Relaxed structures from a DFT study of these cases:
- Hf on Ga's site with added H near the interface of amorphous Al2O3 on amorphous InGaZnO4
- Hf on Ga's site near the interface of amorphous Al2O3 on amorphous InGaZnO4

They can include metastable forms and reference structures, such as a clean host or a free molecule. Learned potentials proposed many of the starting structures, and made any amorphous part.

A periodic cell (Al52Ga19HHfIn20O158Zn20, charge +2), relaxed in r2SCAN:
271
Lattice="11 0 0 0 11 0 0 0 25.6374" pbc="T T T"
O 7.564 9.481 0.224
O 0.263 9.916 0.241
Ga 8.302 3.734 0.303
In 2.576 3.941 0.499
Zn 6.932 0.245 0.675
Zn 3.543 0.529 0.674
O 5.707 7.191 0.669
Ga 5.7 5.303 1.047
In 9.402 9.091 1.026
O 8.986 5.294 1.11
In 10.948 6.141 1.134
In 3.581 7.511 1.074
O 1.391 7.722 1.135
O 5.835 3.223 1.169
O 3.848 5.373 1.353
O 9.075 2.634 1.607
Zn 10.972 2.893 1.622
O 0.413 0.973 1.749
O 3.081 2.179 1.666
O 3.318 9.854 1.668
Zn 1.447 9.649 1.825
O 0.935 4.461 2.154
O 5.806 0.267 2.37
Ga 5.752 2.099 2.544
O 9.608 7.54 2.507
O 8.776 10.6 2.459
O 6.407 5.547 2.846
Zn 8.467 5.791 2.956
Ga 10.34 0.325 3.071
O 4.309 7.71 3.071
Ga 2.802 2.005 3.449
Zn 8.807 2.889 3.483
O 0.363 9.739 3.468
In 4.237 9.895 3.551
O 1.024 6.715 3.662
O 7.12 2.105 3.804
O 4.564 2.697 3.874
Zn 4.952 4.692 3.856
Ga 1.317 4.886 3.926
Ga 10.713 7.983 3.911
In 7.351 10.908 4.084
Zn 2.854 7.11 4.17
In 6.06 7.315 4.221
O 9.41 4.515 4.272
O 2.889 0.417 4.362
O 1.622 3.038 4.372
O 10.088 1.478 4.493
O 3.206 5.2 4.539
O 6.014 9.367 4.479
O 7.94 6.851 4.978
Zn 1.498 10.127 5.03
O 2.881 8.804 5.062
Ga 5.726 2.436 5.416
O 6.235 4.221 5.472
O 8.704 10.122 5.522
Zn 0.024 3.043 5.579
O 10.648 8.177 5.71
O 6.491 0.871 5.86
O 0.837 4.974 5.872
In 8.365 4.964 6.002
O 5.064 6.844 6.072
In 2.722 4.062 6.309
In 9.744 0.623 6.488
In 8.665 8.238 6.502
O 4.131 2.452 6.559
Zn 0.31 6.616 6.685
O 0.798 10.787 6.731
Zn 2.724 0.944 6.801
In 3.828 8.281 6.845
O 9.581 2.803 6.954
Zn 5.654 5.299 7.048
O 1.429 2.567 7.112
O 4.094 10.385 7.116
O 9.455 6.328 7.355
O 1.697 7.768 7.605
In 6.416 10.814 7.564
O 7.039 8.773 7.717
O 7.325 4.665 7.881
Ga 0.79 9.386 7.946
O 4.019 4.659 7.992
O 8.414 0.509 8.127
Ga 4.363 2.631 8.476
In 8.033 2.676 8.529
O 6.074 1.977 8.571
In 0.201 3.133 8.726
O 10.1 9.14 8.654
O 3.251 1.143 8.917
Zn 8.673 5.592 9.024
O 4.161 8.316 8.959
Ga 3.873 10.269 8.981
O 10.892 1.172 9.392
O 1.982 9.798 9.426
Zn 2.148 7.603 9.543
In 6.312 8.165 9.542
O 9.434 3.872 9.631
O 5.652 10.512 9.552
Ga 4.174 5.173 9.795
Zn 1.61 0.681 9.936
O 1.662 3.938 9.974
In 9.335 10.992 9.995
O 8.289 7.124 10.175
Ga 9.944 7.998 10.16
O 4.368 3.365 10.255
O 5.594 6.238 10.255
O 0.397 6.943 10.353
Zn 6.082 1.268 10.464
O 8.033 1.569 10.564
O 3 6.318 10.712
H 2.738 9.706 11.144
Ga 2.789 3.006 11.209
O 9.772 9.448 11.331
O 5.872 8.752 11.521
O 2.134 1.365 11.639
In 1.09 5.341 11.594
In 9.159 2.834 11.786
Hf 4.511 7.308 11.869
O 3.288 9.357 11.866
Zn 7.715 6.336 11.985
O 5.267 1.19 12.198
O 10.955 3.653 12.256
O 8.13 4.55 12.409
Zn 5.287 10.321 12.414
O 2.853 4.289 12.488
O 10.112 1.03 12.754
Ga 0.934 1.21 13.04
O 5.983 6.637 12.989
O 8.41 7.801 13.237
Ga 9.817 9.028 13.157
O 3.392 7.423 13.509
O 0.55 8.264 13.451
Ga 2.276 9.055 13.455
O 0.541 5.618 13.635
Ga 5.965 2.016 13.661
O 7.805 2.195 13.733
Zn 4.019 4.428 13.91
O 1.578 10.74 13.937
O 5.837 3.813 13.966
Ga 6.731 8.106 13.961
Al 0.064 3.981 14.072
Al 7.734 4.099 14.071
O 6.25 9.929 14.103
O 1.029 2.502 14.302
Al 0.594 6.966 14.688
O 9.544 9.959 14.693
In 9.305 1.065 14.809
O 9.435 3.791 14.851
O 7.477 5.58 15.109
O 3.147 9.226 15.16
O 5.324 1.38 15.321
O 4.112 5.694 15.439
Al 3.672 7.502 15.403
O 5.706 7.571 15.479
Al 6.178 10.834 15.648
O 3.14 3.424 15.732
O 1.974 6.774 15.716
O 10.211 7.234 15.714
Al 1.991 10.449 15.704
Al 5.829 5.711 15.904
O 0.705 4.258 16.04
Al 1.401 2.507 16.066
Al 2.425 5.064 16.142
Al 8.649 6.484 16.145
O 7.793 0.312 16.206
Al 9.848 8.983 16.184
O 2.304 1.029 16.306
Al 4.635 2.707 16.405
O 8.166 8.244 16.382
O 0.519 9.661 16.391
O 10.556 1.873 16.451
Al 9.799 3.549 16.686
O 5.766 4.068 16.764
O 5.541 9.75 16.871
Al 6.522 8.208 17.039
O 8.954 5.116 17.243
O 8.079 2.796 17.25
O 3.917 7.66 17.361
O 6.696 6.335 17.461
Al 7.282 4.316 17.663
O 2.74 10.182 17.703
Al 7.881 1.134 17.776
O 4.315 1.932 17.93
O 2.513 5.201 17.892
Al 4.183 9.306 17.894
O 1.557 2.585 18.048
Al 1.006 9.582 18.101
Al 2.653 1.066 18.159
Al 2.721 6.864 18.407
O 10.336 3.493 18.506
O 10.159 9.083 18.495
O 1.368 7.952 18.607
O 6.49 0.528 18.679
O 9.327 0.791 18.731
Al 10.891 1.775 18.657
Al 1.161 4.284 18.693
O 0.875 0.204 18.835
O 6.761 8.476 18.79
O 0.133 5.734 18.915
Al 9.469 5.026 19.235
Al 7.221 6.757 19.221
Al 10.696 7.425 19.292
O 7.484 4.711 19.382
O 8.958 6.82 19.357
Al 5.125 1.508 19.49
Al 9.469 10.285 19.646
O 4.554 9.338 19.667
Al 6.381 9.967 19.832
O 3.35 0.891 19.894
O 3.465 6.723 19.996
O 0.452 1.912 20.449
O 1.893 4.226 20.377
O 5.954 6.373 20.403
O 5.981 2.794 20.475
O 7.998 10.18 20.535
Al 0.973 0.193 20.723
Al 6.156 4.605 20.821
Al 4.853 7.756 20.78
O 5.567 0.346 20.908
O 2.072 9.76 20.857
O 9.785 4.694 20.96
O 0.108 7.474 21.02
Al 3.759 10.473 20.967
Al 2.956 5.46 21.109
O 10.453 10.342 21.067
Al 1.298 2.981 21.501
O 6.205 8.777 21.497
O 4.385 4.562 21.675
Al 6.602 1.652 21.83
Al 0.061 5.775 21.831
Al 1.668 8.17 21.784
O 3.611 8.246 22.029
O 1.823 6.277 22.186
Al 7.599 9.615 22.162
O 8.267 2.333 22.255
O 7.195 4.84 22.325
Al 8.878 4.179 22.402
O 0.986 0.472 22.536
O 2.691 2.438 22.52
O 0.441 3.966 22.651
O 3.864 10.925 22.777
Al 4.141 3.348 22.935
Al 10.607 10.233 22.867
O 7.004 0.105 23.036
O 9.071 9.073 23.003
O 5.608 2.376 23.146
O 9.79 5.924 23.108
Al 2.46 0.837 23.317
O 0.776 8.863 23.282
O 5.032 6.449 23.637
Al 6.585 5.76 23.715
Al 4.15 7.919 23.65
Al 9.284 7.453 23.764
Al 5.353 10.835 23.75
Al 8.691 1.699 23.873
O 9.996 0.524 24.195
O 9.316 3.526 24.218
O 7.587 7.164 24.203
Al 0.101 3.933 24.338
O 5.36 9.132 24.267
O 4.061 3.47 24.702
O 2.838 8.07 24.787
O 2.138 0.517 24.978
Al 5.711 2.635 25.027
Al 1.048 8.401 25.012
O 6.702 4.611 25.107
O 7.497 1.949 25.19
O 1.009 5.15 25.209
O 10.274 7.659 25.229
Al 6.556 8.219 25.201
O 5.195 0.804 25.251
O 0.595 2.577 25.352
Al 0.433 0.746 25.5

A periodic cell (Al52Ga19HHfIn20O158Zn20), relaxed in r2SCAN:
271
Lattice="11 0 0 0 11 0 0 0 25.6374" pbc="T T T"
Ga 8.321 3.744 0.321
O 7.593 9.472 0.256
O 0.295 9.906 0.263
In 2.593 3.937 0.502
Zn 6.934 0.245 0.628
Zn 3.576 0.508 0.645
O 5.739 7.191 0.772
Ga 5.715 5.294 1.102
O 8.981 5.314 1.14
In 3.581 7.479 1.112
In 9.428 9.066 1.08
O 5.866 3.213 1.196
In 10.954 6.12 1.169
O 1.384 7.698 1.183
O 3.858 5.356 1.363
O 3.115 2.175 1.621
O 9.113 2.64 1.608
Zn 0.015 2.876 1.639
O 3.383 9.785 1.585
O 0.457 0.957 1.758
Zn 1.506 9.63 1.843
O 0.95 4.458 2.202
O 5.874 0.261 2.342
O 8.864 10.57 2.501
Ga 5.846 2.087 2.58
O 9.686 7.527 2.586
O 6.404 5.512 2.911
Zn 8.471 5.803 2.994
Ga 10.432 0.279 3.109
O 4.272 7.66 3.142
Ga 2.879 1.973 3.406
Zn 8.883 2.838 3.501
O 0.471 9.709 3.528
In 4.341 9.836 3.461
O 1.102 6.68 3.815
O 7.191 2.059 3.854
O 4.623 2.633 3.901
Zn 4.987 4.638 3.966
Ga 1.382 4.824 3.986
Ga 10.809 7.974 3.994
O 2.985 0.311 4.118
In 7.43 10.879 4.12
O 9.374 4.504 4.271
In 6.028 7.271 4.312
O 1.687 2.944 4.362
Zn 2.911 7.095 4.402
O 6.097 9.329 4.41
O 10.136 1.432 4.514
O 3.232 5.135 4.627
O 7.934 6.823 5.008
Zn 1.704 10.189 5.03
O 3.028 8.821 5.238
Ga 5.717 2.347 5.512
O 8.818 10.01 5.474
O 6.151 4.169 5.569
Zn 0.152 2.858 5.651
O 10.721 8.094 5.824
O 6.577 0.807 5.932
O 0.859 4.781 5.902
In 8.292 4.914 5.962
O 5.041 6.793 6.165
In 2.805 3.92 6.385
In 9.803 0.474 6.518
O 4.152 2.221 6.634
In 8.701 8.174 6.555
Zn 0.279 6.404 6.678
O 0.859 10.681 6.709
O 9.76 2.549 7.064
In 3.891 8.225 7.068
O 1.524 2.407 7.185
Zn 2.718 0.778 7.254
Zn 5.675 5.287 7.296
O 9.422 6.226 7.37
O 4.203 10.243 7.511
O 1.782 7.498 7.55
O 7.029 8.729 7.668
Ga 0.785 9.137 7.747
In 6.364 10.76 7.675
O 7.473 4.352 7.799
O 4.008 4.426 8.081
O 8.444 0.345 8.159
In 8.101 2.489 8.522
Ga 4.407 2.574 8.575
O 10.118 8.928 8.577
O 6.09 1.816 8.655
In 0.255 2.885 8.798
Zn 8.624 5.412 9.016
O 5.898 6.057 9.149
O 3.339 1.051 9.199
O 1.985 9.546 9.17
O 4.296 8.213 9.423
O 10.992 0.942 9.491
Zn 1.985 7.44 9.496
In 6.481 8.065 9.537
Ga 3.948 10.144 9.477
O 9.483 3.732 9.681
O 5.895 10.308 9.794
O 1.644 3.827 9.984
Ga 4.538 5.185 10.005
In 9.329 10.918 10.041
Ga 9.909 7.88 10.128
Zn 1.578 0.17 10.235
O 8.274 6.974 10.191
O 4.512 3.355 10.373
O 0.342 6.817 10.405
Zn 6.14 1.185 10.554
O 8.063 1.516 10.583
O 3.021 6.223 10.598
Ga 2.859 2.944 11.15
O 9.467 9.294 11.281
H 0.982 9.801 11.373
O 3.551 9.731 11.472
O 2.118 1.373 11.637
In 1.078 5.176 11.569
Hf 4.174 7.649 11.584
In 9.143 2.829 11.77
O 5.347 5.964 11.841
Zn 7.466 6.286 11.974
O 5.972 8.502 12.038
O 5.241 1.27 12.227
O 10.984 3.486 12.343
O 8.176 4.59 12.402
O 2.778 4.175 12.518
Zn 5.1 10.387 12.487
Ga 1.859 9.352 12.646
O 10.074 0.954 12.715
Ga 0.865 1.36 12.944
Ga 9.662 8.98 13.116
Zn 4.382 4.824 13.249
O 8.281 7.704 13.274
O 3.134 7.878 13.259
O 0.387 8.305 13.355
O 0.436 5.613 13.559
Ga 5.965 2.079 13.666
O 7.821 2.216 13.723
Ga 6.714 8.46 13.827
O 1.626 10.783 13.78
O 5.904 3.885 13.931
Al 0.07 3.98 14.142
Al 7.77 4.111 14.054
O 6.329 10.25 14.07
O 0.903 2.408 14.407
Al 0.539 7.011 14.554
O 9.493 9.96 14.65
In 9.364 1.1 14.788
O 9.417 3.803 14.871
O 7.443 5.628 15.018
O 4.096 5.765 15.084
Al 3.571 7.566 15.101
O 5.674 7.656 15.177
O 5.364 1.511 15.366
O 3.249 9.347 15.429
O 1.967 6.814 15.51
Al 1.887 10.491 15.477
Al 6.283 0.017 15.666
O 10.201 7.278 15.655
O 3.077 3.433 15.807
Al 5.771 5.774 15.756
O 0.698 4.301 15.981
Al 2.443 5.105 16.002
Al 8.612 6.549 16.046
Al 1.432 2.522 16.122
O 7.895 0.406 16.232
Al 9.841 9.016 16.161
O 2.254 0.957 16.33
O 8.14 8.296 16.323
O 0.527 9.712 16.343
Al 4.597 2.805 16.413
O 10.512 1.909 16.535
Al 9.757 3.595 16.7
O 5.696 4.195 16.716
O 5.616 9.825 16.753
Al 6.484 8.254 16.982
Al 3.966 9.378 17.058
O 8.923 5.199 17.176
O 4.007 7.637 17.208
O 8.023 2.9 17.256
O 6.647 6.425 17.339
Al 7.232 4.446 17.601
Al 7.915 1.242 17.791
O 2.507 5.316 17.775
O 4.297 2.002 17.936
O 1.557 2.628 18.046
O 2.823 10.216 17.967
Al 1.057 9.65 18.074
Al 2.664 1.071 18.199
Al 2.818 6.958 18.356
O 10.316 3.557 18.492
O 1.384 7.978 18.488
O 10.175 9.148 18.457
O 6.476 0.622 18.596
Al 1.198 4.365 18.64
Al 10.878 1.829 18.654
O 6.782 8.549 18.712
O 0.858 0.256 18.834
O 9.296 0.854 18.808
O 0.132 5.776 18.891
Al 9.457 5.097 19.204
Al 7.218 6.849 19.173
Al 10.727 7.478 19.23
O 7.466 4.827 19.319
O 8.967 6.893 19.299
Al 5.124 1.605 19.496
Al 9.428 10.293 19.648
Al 6.338 10.082 19.653
O 3.365 0.991 19.943
O 4.678 9.366 19.882
O 3.466 6.779 19.972
O 1.921 4.264 20.331
O 0.452 1.953 20.45
O 5.958 6.456 20.364
O 5.996 2.903 20.457
O 7.924 10.073 20.49
Al 0.946 0.221 20.726
Al 6.16 4.705 20.814
O 5.662 0.461 20.874
O 9.756 4.762 20.934
Al 4.888 7.847 20.862
O 2.065 9.792 20.863
Al 3.76 10.51 20.915
O 0.124 7.536 20.966
Al 2.951 5.526 21.081
O 10.406 10.393 21.075
Al 1.316 3.033 21.474
O 4.381 4.645 21.685
Al 6.613 1.728 21.823
Al 0.028 5.841 21.791
Al 1.681 8.193 21.791
O 6.206 8.614 21.876
O 3.56 8.173 22.096
O 1.775 6.274 22.16
Al 7.577 9.601 22.167
O 8.286 2.377 22.256
O 7.203 4.901 22.327
Al 8.895 4.229 22.406
O 0.993 0.483 22.535
O 2.697 2.485 22.521
O 0.398 3.969 22.627
O 3.898 10.944 22.736
Al 4.151 3.409 22.935
Al 10.603 10.241 22.876
O 7.023 0.128 23.042
O 9.076 9.092 23.014
O 5.636 2.465 23.134
O 9.78 5.975 23.087
Al 2.485 0.854 23.288
O 0.771 8.867 23.294
Al 4.158 7.91 23.701
Al 5.37 10.798 23.735
Al 6.598 5.779 23.755
O 5.029 6.433 23.782
Al 9.271 7.482 23.793
Al 8.698 1.708 23.868
O 10.008 0.533 24.201
O 9.325 3.554 24.23
Al 0.117 3.915 24.331
O 7.601 7.16 24.289
O 5.3 9.15 24.409
O 4.072 3.488 24.705
O 2.815 8.014 24.818
O 2.163 0.514 24.95
Al 5.73 2.661 25.026
Al 1.049 8.386 25.031
O 6.716 4.602 25.13
O 5.211 0.827 25.208
O 7.517 1.959 25.192
O 1.004 5.129 25.227
O 10.281 7.655 25.254
Al 6.546 8.215 25.263
O 0.609 2.562 25.353
Al 0.462 0.731 25.503

A periodic cell (Al52Ga19HHfIn20O158Zn20), relaxed in r2SCAN:
271
Lattice="11 0 0 0 11 0 0 0 25.6374" pbc="T T T"
O 7.606 9.473 0.248
Ga 8.303 3.754 0.349
O 0.325 9.924 0.28
In 2.585 3.939 0.489
Zn 6.964 0.249 0.671
Zn 3.594 0.53 0.712
O 5.72 7.171 0.703
Ga 5.701 5.274 1.095
O 8.95 5.335 1.14
In 3.568 7.481 1.144
In 9.448 9.093 1.089
O 5.9 3.217 1.188
In 10.937 6.146 1.16
O 1.392 7.714 1.159
O 3.85 5.359 1.318
O 3.089 2.208 1.628
O 9.114 2.659 1.618
O 3.407 9.782 1.588
Zn 0.018 2.905 1.685
O 0.448 0.988 1.781
Zn 1.532 9.637 1.883
O 0.921 4.519 2.205
O 5.859 0.31 2.318
O 8.88 10.588 2.496
Ga 5.853 2.121 2.606
O 9.712 7.525 2.556
O 6.384 5.482 2.889
Zn 8.479 5.798 3.027
Ga 10.449 0.28 3.144
O 4.201 7.655 3.159
Ga 2.831 2.018 3.424
Zn 8.874 2.831 3.518
In 4.334 9.854 3.502
O 0.502 9.729 3.556
O 1.185 6.777 3.823
O 7.193 2.057 3.888
O 4.588 2.674 3.868
Zn 4.978 4.649 4.028
Ga 1.393 4.915 3.977
Ga 10.816 7.987 3.976
O 2.918 0.322 4.052
In 7.391 10.894 4.106
In 6.005 7.233 4.222
O 6.175 9.252 4.178
O 9.356 4.49 4.31
O 1.631 3.017 4.353
O 10.123 1.439 4.53
O 3.221 5.178 4.636
Zn 2.956 7.16 4.599
O 7.888 6.796 4.977
Zn 1.752 10.19 5.117
O 3.192 8.921 5.351
Ga 5.591 2.338 5.515
O 8.726 10.063 5.502
Zn 0.046 2.979 5.624
O 6.15 4.127 5.594
O 6.1 0.617 5.721
O 10.584 8.11 5.757
O 0.803 4.897 5.889
In 8.237 4.902 5.999
O 5.026 6.807 6.108
In 2.697 4.028 6.403
In 9.768 0.504 6.535
In 8.561 8.217 6.51
O 3.991 2.323 6.573
Zn 0.205 6.527 6.698
O 0.814 10.706 6.742
O 9.642 2.619 7.03
O 1.368 2.481 7.176
In 4.271 8.405 7.16
O 9.319 6.293 7.344
Zn 2.586 0.93 7.355
Zn 5.677 5.438 7.353
O 1.743 7.601 7.573
O 6.605 8.829 7.579
O 3.97 10.453 7.663
In 6.135 10.938 7.675
O 7.386 4.467 7.892
Ga 0.839 9.223 7.89
O 8.217 0.441 7.985
O 3.988 4.606 7.993
O 6.024 1.945 8.414
Ga 4.404 2.816 8.434
In 8.045 2.553 8.549
O 10.113 8.888 8.502
In 0.124 2.783 8.821
Zn 8.636 5.495 9.036
O 6.034 6.389 9.245
O 3.236 1.557 9.267
Zn 2.291 7.002 9.298
O 4.007 8.317 9.443
O 1.767 9.934 9.363
O 10.406 0.981 9.639
Ga 3.615 10.231 9.581
O 9.456 3.784 9.702
In 6.874 8.385 9.714
In 8.7 10.675 9.946
O 1.557 3.791 9.956
Ga 10.172 7.947 10.117
O 5.366 10.674 10.072
Ga 5.031 5.228 10.238
O 4.736 3.411 10.312
O 0.571 6.783 10.309
O 8.592 6.972 10.322
Zn 5.822 1.602 10.552
O 7.783 1.593 10.56
O 3.309 6.025 10.612
Zn 0.742 10.992 10.568
Ga 2.819 2.66 10.811
O 10.262 9.465 11.264
In 0.778 5.061 11.444
O 1.86 1.254 11.557
H 3.109 4.812 11.604
Hf 4.228 7.639 11.558
In 9.092 2.667 11.739
O 3.35 9.573 11.788
O 5.536 5.953 11.964
Zn 7.744 6.286 12.029
O 5.991 8.562 11.983
Zn 5.182 10.46 12.21
O 5.034 1.369 12.343
O 2.953 4.084 12.268
O 10.852 3.483 12.357
O 8.175 4.498 12.402
O 10.088 0.977 12.854
Ga 9.939 9.034 13.043
Ga 0.912 1.28 13.1
O 8.401 7.862 13.137
O 3.41 7.437 13.334
Ga 2.334 9.219 13.32
Zn 4.455 4.89 13.351
O 0.656 8.281 13.398
O 0.597 5.545 13.525
Ga 5.914 2.058 13.738
O 7.779 2.165 13.763
Ga 6.777 8.511 13.753
O 1.54 10.782 13.985
O 5.921 3.874 14.054
Al 0.074 3.963 14.125
Al 7.795 4.048 14.058
O 6.333 10.265 14.051
O 1.115 2.55 14.344
Al 0.693 6.931 14.538
O 9.549 9.912 14.592
In 9.3 1.039 14.831
O 9.449 3.762 14.881
O 7.545 5.604 15.005
O 3.172 9.232 15.066
O 4.2 5.714 15.24
Al 3.72 7.516 15.236
O 5.822 7.638 15.194
O 5.367 1.475 15.443
O 10.274 7.187 15.543
O 2.05 6.755 15.593
Al 2.016 10.428 15.709
Al 6.222 10.943 15.677
O 3.133 3.428 15.848
Al 5.897 5.699 15.782
O 0.706 4.289 16.039
Al 9.922 8.928 16.007
Al 1.468 2.533 16.102
Al 2.501 5.068 16.06
Al 8.713 6.476 16.051
O 7.863 0.298 16.256
O 2.307 1.01 16.34
O 8.288 8.23 16.379
O 0.521 9.639 16.402
O 10.586 1.876 16.481
Al 4.641 2.783 16.459
Al 9.834 3.553 16.696
O 5.786 4.134 16.778
O 5.578 9.742 16.786
Al 6.596 8.229 16.921
O 8.966 5.136 17.202
O 8.098 2.8 17.265
O 6.705 6.403 17.348
O 3.989 7.65 17.261
Al 7.315 4.329 17.637
O 2.777 10.146 17.678
Al 7.929 1.143 17.809
O 2.539 5.239 17.831
Al 4.242 9.288 17.844
O 4.329 1.972 17.976
O 1.58 2.606 18.068
Al 1.024 9.576 18.12
Al 2.674 1.062 18.172
Al 2.794 6.882 18.352
O 10.353 3.515 18.511
O 1.424 7.935 18.574
O 10.257 9.101 18.638
O 6.509 0.527 18.661
Al 10.93 1.794 18.656
Al 1.196 4.322 18.66
O 6.792 8.51 18.709
O 0.933 0.221 18.838
O 9.366 0.813 18.776
O 0.15 5.75 18.911
Al 7.243 6.795 19.148
Al 9.492 5.049 19.24
O 7.506 4.744 19.342
O 8.979 6.835 19.346
Al 10.737 7.441 19.31
Al 5.154 1.513 19.503
O 4.584 9.331 19.637
Al 9.513 10.307 19.695
Al 6.413 9.963 19.808
O 3.37 0.878 19.906
O 3.504 6.734 19.963
O 5.989 6.391 20.349
O 1.92 4.25 20.357
O 0.491 1.928 20.456
O 6.037 2.798 20.473
O 8.021 10.183 20.534
Al 1.015 0.211 20.741
Al 6.193 4.625 20.801
Al 4.881 7.758 20.768
O 5.596 0.345 20.895
O 2.092 9.753 20.86
O 9.807 4.708 20.967
O 0.144 7.477 21.037
Al 3.789 10.46 20.967
Al 2.988 5.478 21.083
O 10.476 10.4 21.12
Al 1.338 3.006 21.497
O 6.237 8.774 21.467
O 4.42 4.574 21.64
Al 6.636 1.651 21.847
Al 0.091 5.785 21.849
Al 1.695 8.179 21.808
O 3.649 8.248 22.033
O 1.866 6.282 22.182
Al 7.62 9.615 22.161
O 8.304 2.336 22.275
O 7.223 4.862 22.314
Al 8.901 4.196 22.414
O 2.736 2.464 22.511
O 1.046 0.487 22.551
O 0.476 3.981 22.66
O 3.896 10.928 22.775
Al 4.185 3.378 22.931
Al 10.647 10.259 22.905
O 7.003 0.092 23.024
O 9.092 9.082 23.009
O 5.651 2.41 23.139
O 9.811 5.947 23.114
Al 2.512 0.866 23.334
O 0.805 8.875 23.305
O 5.05 6.426 23.608
Al 6.607 5.757 23.728
Al 4.167 7.894 23.671
Al 9.296 7.47 23.788
Al 5.372 10.809 23.765
Al 8.754 1.737 23.903
O 10.043 0.54 24.215
O 9.342 3.55 24.227
O 7.599 7.165 24.223
O 5.388 9.107 24.279
Al 0.124 3.936 24.354
O 4.092 3.48 24.695
O 2.851 8.022 24.799
O 2.187 0.545 24.992
Al 5.745 2.643 25.032
Al 1.077 8.404 25.048
O 6.714 4.597 25.102
O 5.219 0.814 25.229
O 7.535 1.948 25.192
O 1.008 5.161 25.225
O 10.286 7.68 25.247
Al 6.579 8.211 25.252
O 0.617 2.588 25.375
Al 0.489 0.752 25.551
